Relaxed crystal structures

Zr35Ti36RhAl36 (R-3m), relaxed in r2SCAN:
{"group": "R-3m", "cell": {"a": 14.053, "c": 34.883}, "sites": [["Zr", "3a", 0, 0, 0], ["Zr", "6c", 0, 0, 0.0831], ["Zr", "6c", 0, 0, 0.1666], ["Zr", "6c", 0, 0, 0.2501], ["Zr", "6c", 0, 0, 0.3346], ["Zr", "6c", 0, 0, 0.4189], ["Zr", "18f", 0.3352, 0, 0], ["Zr", "18g", 0.3361, 0, 0.5], ["Zr", "36i", 0.0008, 0.3322, 0.417], ["Ti", "18h", 0.1102, 0.8898, 0.4614], ["Ti", "18h", 0.1109, 0.8891, 0.1249], ["Ti", "18h", 0.1111, 0.8889, 0.2917], ["Ti", "18h", 0.1108, 0.8892, 0.6239], ["Ti", "18h", 0.1111, 0.8889, 0.7913], ["Ti", "18h", 0.1112, 0.8888, 0.9586], ["Rh", "3b", 0, 0, 0.5], ["Al", "18h", 0.1114, 0.8886, 0.0416], ["Al", "18h", 0.1114, 0.8886, 0.2082], ["Al", "18h", 0.1106, 0.8894, 0.3761], ["Al", "18h", 0.1108, 0.8892, 0.5408], ["Al", "18h", 0.1111, 0.8889, 0.708], ["Al", "18h", 0.111, 0.889, 0.8755]]}

Zr35Ti36MnAl36 (R-3m), relaxed in r2SCAN:
{"group": "R-3m", "cell": {"a": 14.054, "c": 34.975}, "sites": [["Zr", "3a", 0, 0, 0], ["Zr", "6c", 0, 0, 0.0833], ["Zr", "6c", 0, 0, 0.1666], ["Zr", "6c", 0, 0, 0.2501], ["Zr", "6c", 0, 0, 0.3337], ["Zr", "6c", 0, 0, 0.4177], ["Zr", "18f", 0.3342, 0, 0], ["Zr", "18g", 0.3342, 0, 0.5], ["Zr", "36i", 0.0002, 0.3321, 0.4169], ["Ti", "18h", 0.1104, 0.8896, 0.46], ["Ti", "18h", 0.1111, 0.8889, 0.125], ["Ti", "18h", 0.1112, 0.8888, 0.2917], ["Ti", "18h", 0.1108, 0.8892, 0.6245], ["Ti", "18h", 0.111, 0.889, 0.7915], ["Ti", "18h", 0.1111, 0.8889, 0.9584], ["Mn", "3b", 0, 0, 0.5], ["Al", "18h", 0.1113, 0.8887, 0.0416], ["Al", "18h", 0.1114, 0.8886, 0.2083], ["Al", "18h", 0.1109, 0.8891, 0.3755], ["Al", "18h", 0.1109, 0.8891, 0.541], ["Al", "18h", 0.1112, 0.8888, 0.7083], ["Al", "18h", 0.1112, 0.8888, 0.8752]]}

Zr35Ti36MnAl36 (R-3m), relaxed in PBEsol:
{"group": "R-3m", "cell": {"a": 13.951, "c": 34.507}, "sites": [["Zr", "3a", 0, 0, 0], ["Zr", "6c", 0, 0, 0.0833], ["Zr", "6c", 0, 0, 0.1665], ["Zr", "6c", 0, 0, 0.2501], ["Zr", "6c", 0, 0, 0.334], ["Zr", "6c", 0, 0, 0.4186], ["Zr", "18f", 0.3346, 0, 0], ["Zr", "18g", 0.3349, 0, 0.5], ["Zr", "36i", 0.0002, 0.3319, 0.4169], ["Ti", "18h", 0.1101, 0.8899, 0.4604], ["Ti", "18h", 0.1112, 0.8888, 0.125], ["Ti", "18h", 0.1111, 0.8889, 0.2917], ["Ti", "18h", 0.1107, 0.8893, 0.6242], ["Ti", "18h", 0.111, 0.889, 0.7914], ["Ti", "18h", 0.1111, 0.8889, 0.9585], ["Mn", "3b", 0, 0, 0.5], ["Al", "18h", 0.1104, 0.8896, 0.5407], ["Al", "18h", 0.1114, 0.8886, 0.0416], ["Al", "18h", 0.1115, 0.8885, 0.2083], ["Al", "18h", 0.1108, 0.8892, 0.3757], ["Al", "18h", 0.1112, 0.8888, 0.7082], ["Al", "18h", 0.1111, 0.8889, 0.8753]]}

Zr35Ti36NiAl36 (R-3m), relaxed in r2SCAN:
{"group": "R-3m", "cell": {"a": 14.05, "c": 34.912}, "sites": [["Zr", "3a", 0, 0, 0], ["Zr", "6c", 0, 0, 0.0831], ["Zr", "6c", 0, 0, 0.1665], ["Zr", "6c", 0, 0, 0.25], ["Zr", "6c", 0, 0, 0.3344], ["Zr", "6c", 0, 0, 0.4186], ["Zr", "18f", 0.335, 0, 0], ["Zr", "18g", 0.3352, 0, 0.5], ["Zr", "36i", 0.0009, 0.3322, 0.417], ["Ti", "18h", 0.1087, 0.8913, 0.4618], ["Ti", "18h", 0.1107, 0.8893, 0.1248], ["Ti", "18h", 0.111, 0.889, 0.2918], ["Ti", "18h", 0.1108, 0.8892, 0.6243], ["Ti", "18h", 0.1109, 0.8891, 0.7914], ["Ti", "18h", 0.1111, 0.8889, 0.9585], ["Ni", "3b", 0, 0, 0.5], ["Al", "18h", 0.1114, 0.8886, 0.0416], ["Al", "18h", 0.1107, 0.8893, 0.3761], ["Al", "18h", 0.1112, 0.8888, 0.7082], ["Al", "18h", 0.1112, 0.8888, 0.8754], ["Al", "18h", 0.1119, 0.8881, 0.2082], ["Al", "18h", 0.1116, 0.8884, 0.5414]]}

Zr35Ti36TaAl36 (R-3m), no spin, relaxed in r2SCAN:
{"group": "R-3m", "cell": {"a": 14.046, "c": 35.025}, "sites": [["Zr", "3a", 0, 0, 0], ["Zr", "6c", 0, 0, 0.0832], ["Zr", "6c", 0, 0, 0.1667], ["Zr", "6c", 0, 0, 0.25], ["Zr", "6c", 0, 0, 0.334], ["Zr", "6c", 0, 0, 0.4174], ["Zr", "18f", 0.3345, 0, 0], ["Zr", "18g", 0.337, 0, 0.5], ["Zr", "36i", -0.0002, 0.3323, 0.4169], ["Ti", "18h", 0.1096, 0.8904, 0.4603], ["Ti", "18h", 0.1114, 0.8886, 0.1251], ["Ti", "18h", 0.1111, 0.8889, 0.2916], ["Ti", "18h", 0.1112, 0.8888, 0.6248], ["Ti", "18h", 0.111, 0.889, 0.7912], ["Ti", "18h", 0.1112, 0.8888, 0.9586], ["Ta", "3b", 0, 0, 0.5], ["Al", "18h", 0.1112, 0.8888, 0.0416], ["Al", "18h", 0.1117, 0.8883, 0.2083], ["Al", "18h", 0.1109, 0.8891, 0.3756], ["Al", "18h", 0.1105, 0.8895, 0.5411], ["Al", "18h", 0.1112, 0.8888, 0.7082], ["Al", "18h", 0.1108, 0.8892, 0.8755]]}

Zr35Ti36OsAl36 (R-3m), no spin, relaxed in r2SCAN:
{"group": "R-3m", "cell": {"a": 14.039, "c": 34.92}, "sites": [["Zr", "3a", 0, 0, 0], ["Zr", "6c", 0, 0, 0.0831], ["Zr", "6c", 0, 0, 0.1665], ["Zr", "6c", 0, 0, 0.25], ["Zr", "6c", 0, 0, 0.3344], ["Zr", "6c", 0, 0, 0.4188], ["Zr", "18f", 0.3356, 0, 0], ["Zr", "18g", 0.3374, 0, 0.5], ["Zr", "36i", 0.001, 0.3321, 0.4171], ["Ti", "18h", 0.1079, 0.8921, 0.4632], ["Ti", "18h", 0.111, 0.889, 0.1249], ["Ti", "18h", 0.111, 0.889, 0.2918], ["Ti", "18h", 0.1109, 0.8891, 0.6246], ["Ti", "18h", 0.1109, 0.8891, 0.7913], ["Ti", "18h", 0.1112, 0.8888, 0.9587], ["Os", "3b", 0, 0, 0.5], ["Al", "18h", 0.1114, 0.8886, 0.0416], ["Al", "18h", 0.1122, 0.8878, 0.2081], ["Al", "18h", 0.1107, 0.8893, 0.3763], ["Al", "18h", 0.1112, 0.8888, 0.5419], ["Al", "18h", 0.1111, 0.8889, 0.7081], ["Al", "18h", 0.1109, 0.8891, 0.8758]]}

Zr35Ti36IrAl36 (R-3m), relaxed in r2SCAN:
{"group": "R-3m", "cell": {"a": 14.047, "c": 34.889}, "sites": [["Zr", "3a", 0, 0, 0], ["Zr", "6c", 0, 0, 0.0831], ["Zr", "6c", 0, 0, 0.1665], ["Zr", "6c", 0, 0, 0.2501], ["Zr", "6c", 0, 0, 0.3345], ["Zr", "6c", 0, 0, 0.4188], ["Zr", "18f", 0.3353, 0, 0], ["Zr", "18g", 0.3364, 0, 0.5], ["Zr", "36i", 0.001, 0.3321, 0.4171], ["Ti", "18h", 0.1092, 0.8908, 0.4623], ["Ti", "18h", 0.1108, 0.8892, 0.1249], ["Ti", "18h", 0.111, 0.889, 0.2918], ["Ti", "18h", 0.1108, 0.8892, 0.6242], ["Ti", "18h", 0.111, 0.889, 0.7913], ["Ti", "18h", 0.1112, 0.8888, 0.9586], ["Ir", "3b", 0, 0, 0.5], ["Al", "18h", 0.1114, 0.8886, 0.0416], ["Al", "18h", 0.1106, 0.8894, 0.3762], ["Al", "18h", 0.1112, 0.8888, 0.5413], ["Al", "18h", 0.1111, 0.8889, 0.7081], ["Al", "18h", 0.111, 0.889, 0.8756], ["Al", "18h", 0.1118, 0.8882, 0.2081]]}

Zr35Ti36FeAl36 (R-3m), relaxed in r2SCAN:
{"group": "R-3m", "cell": {"a": 14.045, "c": 34.965}, "sites": [["Zr", "3a", 0, 0, 0], ["Zr", "6c", 0, 0, 0.0832], ["Zr", "6c", 0, 0, 0.1665], ["Zr", "6c", 0, 0, 0.2499], ["Zr", "6c", 0, 0, 0.3342], ["Zr", "6c", 0, 0, 0.4175], ["Zr", "18f", 0.3347, 0, 0], ["Zr", "18g", 0.3349, 0, 0.5], ["Zr", "36i", 0.0004, 0.332, 0.417], ["Ti", "18h", 0.1086, 0.8914, 0.4611], ["Ti", "18h", 0.1109, 0.8891, 0.1249], ["Ti", "18h", 0.111, 0.889, 0.2917], ["Ti", "18h", 0.1109, 0.8891, 0.6245], ["Ti", "18h", 0.1109, 0.8891, 0.7914], ["Ti", "18h", 0.1111, 0.8889, 0.9585], ["Fe", "3b", 0, 0, 0.5], ["Al", "18h", 0.1113, 0.8887, 0.0416], ["Al", "18h", 0.1108, 0.8892, 0.3758], ["Al", "18h", 0.1113, 0.8887, 0.5413], ["Al", "18h", 0.1112, 0.8888, 0.7083], ["Al", "18h", 0.1112, 0.8888, 0.8753], ["Al", "18h", 0.112, 0.888, 0.2082]]}

Zr35Ti36CoAl36 (R-3m), relaxed in r2SCAN:
{"group": "R-3m", "cell": {"a": 14.046, "c": 34.939}, "sites": [["Zr", "3a", 0, 0, 0], ["Zr", "6c", 0, 0, 0.0831], ["Zr", "6c", 0, 0, 0.1664], ["Zr", "6c", 0, 0, 0.2499], ["Zr", "6c", 0, 0, 0.3343], ["Zr", "6c", 0, 0, 0.4183], ["Zr", "18f", 0.3351, 0, 0], ["Zr", "18g", 0.3356, 0, 0.5], ["Zr", "36i", 0.0009, 0.3323, 0.417], ["Ti", "18h", 0.1082, 0.8918, 0.4623], ["Ti", "18h", 0.1108, 0.8892, 0.1248], ["Ti", "18h", 0.111, 0.889, 0.2918], ["Ti", "18h", 0.1109, 0.8891, 0.6246], ["Ti", "18h", 0.1108, 0.8892, 0.7914], ["Ti", "18h", 0.1111, 0.8889, 0.9586], ["Co", "3b", 0, 0, 0.5], ["Al", "18h", 0.1113, 0.8887, 0.0415], ["Al", "18h", 0.1107, 0.8893, 0.3762], ["Al", "18h", 0.1112, 0.8888, 0.7082], ["Al", "18h", 0.1112, 0.8888, 0.8755], ["Al", "18h", 0.1122, 0.8878, 0.2081], ["Al", "18h", 0.1117, 0.8883, 0.5418]]}

Zr35Ti36NbAl36 (R-3m), relaxed in r2SCAN:
{"group": "R-3m", "cell": {"a": 14.05, "c": 35.019}, "sites": [["Zr", "3a", 0, 0, 0], ["Zr", "6c", 0, 0, 0.0832], ["Zr", "6c", 0, 0, 0.1667], ["Zr", "6c", 0, 0, 0.25], ["Zr", "6c", 0, 0, 0.3341], ["Zr", "6c", 0, 0, 0.4175], ["Zr", "18f", 0.3347, 0, 0], ["Zr", "18g", 0.3372, 0, 0.5], ["Zr", "36i", 0.0002, 0.3328, 0.5831], ["Ti", "18h", 0.1097, 0.8903, 0.4603], ["Ti", "18h", 0.1113, 0.8887, 0.125], ["Ti", "18h", 0.111, 0.889, 0.2917], ["Ti", "18h", 0.1112, 0.8888, 0.6247], ["Ti", "18h", 0.111, 0.889, 0.7912], ["Ti", "18h", 0.1112, 0.8888, 0.9587], ["Nb", "3b", 0, 0, 0.5], ["Al", "18h", 0.1112, 0.8888, 0.0416], ["Al", "18h", 0.1109, 0.8891, 0.3757], ["Al", "18h", 0.1108, 0.8892, 0.5412], ["Al", "18h", 0.1111, 0.8889, 0.7081], ["Al", "18h", 0.1108, 0.8892, 0.8755], ["Al", "18h", 0.1116, 0.8884, 0.2083]]}

Zr35Ti36FeAl36 (R-3m), no spin, relaxed in r2SCAN:
{"group": "R-3m", "cell": {"a": 14.043, "c": 34.893}, "sites": [["Zr", "3a", 0, 0, 0], ["Zr", "6c", 0, 0, 0.0831], ["Zr", "6c", 0, 0, 0.1665], ["Zr", "6c", 0, 0, 0.25], ["Zr", "6c", 0, 0, 0.3346], ["Zr", "6c", 0, 0, 0.4195], ["Zr", "18f", 0.3355, 0, 0], ["Zr", "18g", 0.3365, 0, 0.5], ["Zr", "36i", 0.001, 0.3322, 0.4171], ["Ti", "18h", 0.1082, 0.8918, 0.4627], ["Ti", "18h", 0.1109, 0.8891, 0.1248], ["Ti", "18h", 0.1109, 0.8891, 0.2919], ["Ti", "18h", 0.1108, 0.8892, 0.6243], ["Ti", "18h", 0.1109, 0.8891, 0.7913], ["Ti", "18h", 0.1112, 0.8888, 0.9586], ["Fe", "3b", 0, 0, 0.5], ["Al", "18h", 0.1114, 0.8886, 0.0416], ["Al", "18h", 0.1106, 0.8894, 0.3764], ["Al", "18h", 0.1114, 0.8886, 0.5416], ["Al", "18h", 0.1111, 0.8889, 0.7081], ["Al", "18h", 0.111, 0.889, 0.8756], ["Al", "18h", 0.1122, 0.8878, 0.2081]]}
